Relaxed structures: Im-3m W(100) on Pm-3n Nb3Ge(100)

5 cells of W(100) on 2 of Nb3Ge(100), with [012] along [011]; the film is strained by +2.8% and +2.8% in the plane and −1.9% along its normal. The learned potential PET-MAD placed the film on the substrate, for up to three pairs of terminations. DFT then relaxed up to 6 Å on each side of the interface, with the rest of the substrate held and the rest of the film rigid, and the same atoms of each slab alone.

The interface (Ge10Nb30W40), relaxed in r2SCAN+rVV10:
80
Lattice="5.1336 5.1336 0 -5.1336 5.1336 0 0 0 38.4" pbc="T T F"
Ge -2.564 2.573 7.462
Ge 2.569 2.573 7.462
Nb -3.899 5.131 7.474
Nb -1.23 5.136 7.477
Nb 1.235 5.131 7.474
Nb 3.904 5.136 7.477
Nb 0.003 2.568 8.455
Nb 0.003 7.701 8.455
Nb -2.566 3.854 9.894
Nb 2.568 3.854 9.894
Nb -2.566 6.415 9.892
Nb 2.567 6.415 9.892
Ge 0 5.132 9.959
Ge 0 10.265 9.959
Nb -0.001 2.565 11.144
Nb -0.001 7.699 11.144
Ge -2.567 2.567 12.449
Ge 2.567 2.567 12.449
Nb -3.85 5.134 12.449
Nb -1.283 5.134 12.449
Nb 1.283 5.134 12.449
Nb 3.85 5.134 12.449
Nb -0.016 7.705 13.88
Nb 0.057 2.572 13.952
Ge 0.012 5.157 14.803
Nb 2.479 6.355 14.807
Ge 5.115 5.143 14.868
Nb -2.541 3.739 14.991
Nb 2.529 3.843 15.05
Nb -2.394 6.38 15.103
Nb 0.435 7.085 16.809
Nb -0.561 3.94 17.035
Nb 3.824 6.36 17.077
Nb -3.794 4.966 17.175
Ge 2.557 2.805 17.426
Nb 1.588 5.091 18.585
Nb -1.536 5.909 18.709
Nb -0.5 9.085 18.735
Nb 0.478 1.913 18.804
Ge -2.624 2.954 18.782
W 2.575 2.93 20.286
W -0.479 3.965 20.338
W -3.598 4.981 20.348
W 3.563 5.998 20.32
W 0.485 7.017 20.303
W -2.568 2.92 21.813
W 1.539 4.978 21.826
W 0.515 1.903 21.869
W -1.541 6.001 21.853
W -0.522 9.078 21.855
W 2.567 2.923 23.404
W -0.513 3.95 23.422
W -3.598 4.975 23.423
W 3.598 6.001 23.419
W 0.514 7.026 23.412
W -2.565 2.923 24.944
W 1.54 4.978 24.947
W 0.512 1.896 24.954
W -1.543 6.005 24.953
W -0.513 9.084 24.952
W 2.567 2.922 26.529
W -0.513 3.949 26.529
W -3.593 4.976 26.529
W 3.594 6.002 26.529
W 0.514 7.029 26.529
W 0.514 1.897 28.032
W -2.566 2.923 28.032
W 1.541 4.977 28.032
W -1.539 6.003 28.032
W -0.512 9.083 28.032
W 2.569 2.924 29.67
W -0.511 3.951 29.67
W -3.591 4.977 29.67
W 3.596 6.004 29.67
W 0.516 7.031 29.67
W 0.521 1.897 30.992
W -2.559 2.923 30.992
W 1.548 4.977 30.992
W -1.532 6.003 30.992
W -0.506 9.083 30.992

The strained slab of Im-3m W(100) alone (W40), relaxed in r2SCAN+rVV10:
40
Lattice="5.1336 5.1336 0 -5.1336 5.1336 0 0 0 24" pbc="T T F"
W 2.583 2.924 6.74
W -0.497 3.95 6.74
W -3.578 4.977 6.74
W 3.609 6.004 6.74
W 0.529 7.03 6.74
W 0.527 1.898 8.053
W -2.554 2.924 8.053
W 1.553 4.978 8.053
W -1.527 6.005 8.053
W -0.5 9.085 8.053
W 2.58 2.924 9.696
W -0.501 3.951 9.696
W -3.581 4.978 9.696
W 3.606 6.004 9.696
W 0.526 7.031 9.696
W 0.526 1.897 11.191
W -2.554 2.924 11.191
W 1.553 4.977 11.191
W -1.527 6.004 11.191
W -0.501 9.084 11.191
W 2.579 2.924 12.79
W -0.501 3.951 12.79
W -3.581 4.978 12.79
W 3.606 6.004 12.79
W 0.526 7.031 12.79
W 0.526 1.899 14.293
W -2.554 2.925 14.293
W 1.553 4.979 14.293
W -1.527 6.005 14.293
W -0.501 9.086 14.293
W 2.581 2.926 15.931
W -0.499 3.953 15.931
W -3.579 4.979 15.931
W 3.608 6.006 15.931
W 0.528 7.033 15.931
W 0.533 1.899 17.252
W -2.547 2.925 17.252
W 1.56 4.979 17.252
W -1.52 6.005 17.252
W -0.494 9.086 17.252

The interface (Ge10Nb30W40), relaxed in r2SCAN+rVV10:
80
Lattice="5.1336 5.1336 0 -5.1336 5.1336 0 0 0 38.4" pbc="T T F"
Nb -0.009 2.557 7.18
Nb -0.009 7.691 7.18
Nb -2.568 3.801 8.44
Nb 2.565 3.801 8.44
Ge -0.005 5.129 8.393
Ge 5.128 5.129 8.393
Nb -2.57 6.461 8.45
Nb 2.564 6.461 8.45
Nb 0.004 2.564 9.576
Nb 0.004 7.698 9.576
Nb -3.842 5.132 10.925
Nb -1.29 5.132 10.928
Nb 1.292 5.132 10.925
Nb 3.844 5.132 10.928
Ge -2.564 2.565 11.014
Ge -2.564 7.698 11.014
Nb 0.003 2.566 12.214
Nb 0.003 7.699 12.214
Ge 0 0 13.514
Nb -2.567 3.85 13.514
Nb 2.567 3.85 13.514
Ge 0 5.134 13.514
Nb -2.567 6.417 13.514
Nb 2.567 6.417 13.514
Nb -0.05 7.704 14.793
Nb 0.06 2.582 14.988
Ge 2.46 7.75 15.842
Nb -3.74 5.142 15.936
Nb 3.87 5.146 15.954
Nb 1.323 5.225 16.144
Ge -2.528 7.731 16.135
Nb -1.211 4.997 16.421
Nb -0.076 7.668 17.384
Nb 0.506 2.97 17.933
Ge 0.162 0.374 18.109
Nb 3.16 7.01 18.211
Nb 3.114 4.212 18.849
Nb -2.496 6.362 18.821
Ge 0.482 5.513 18.977
Nb 1.442 8.696 19.21
W -1.56 4.319 20.497
W 0.284 0.375 20.631
W 1.342 3.35 20.604
W -0.676 7.47 20.591
W 2.378 6.393 20.713
W -0.686 2.353 22.121
W 3.425 4.379 22.123
W 0.329 5.432 22.113
W -2.714 6.429 22.079
W 1.37 8.514 22.156
W 1.383 3.356 23.696
W -1.711 4.398 23.673
W -4.784 5.421 23.688
W 2.393 6.449 23.718
W -0.682 7.478 23.693
W -0.679 2.346 25.221
W 3.428 4.401 25.225
W 0.344 5.427 25.219
W -2.73 6.449 25.217
W 1.375 8.509 25.23
W 1.374 3.37 26.8
W -1.706 4.397 26.8
W -4.786 5.423 26.8
W 2.401 6.45 26.8
W -0.679 7.477 26.8
W -0.679 2.345 28.303
W 3.428 4.398 28.303
W 0.348 5.425 28.303
W -2.732 6.451 28.303
W 1.375 8.505 28.303
W 1.376 3.372 29.941
W -1.704 4.399 29.941
W -4.784 5.425 29.941
W 2.403 6.452 29.941
W -0.677 7.479 29.941
W -0.672 2.345 31.263
W 3.435 4.398 31.263
W 0.355 5.425 31.263
W -2.725 6.451 31.263
W 1.381 8.505 31.263
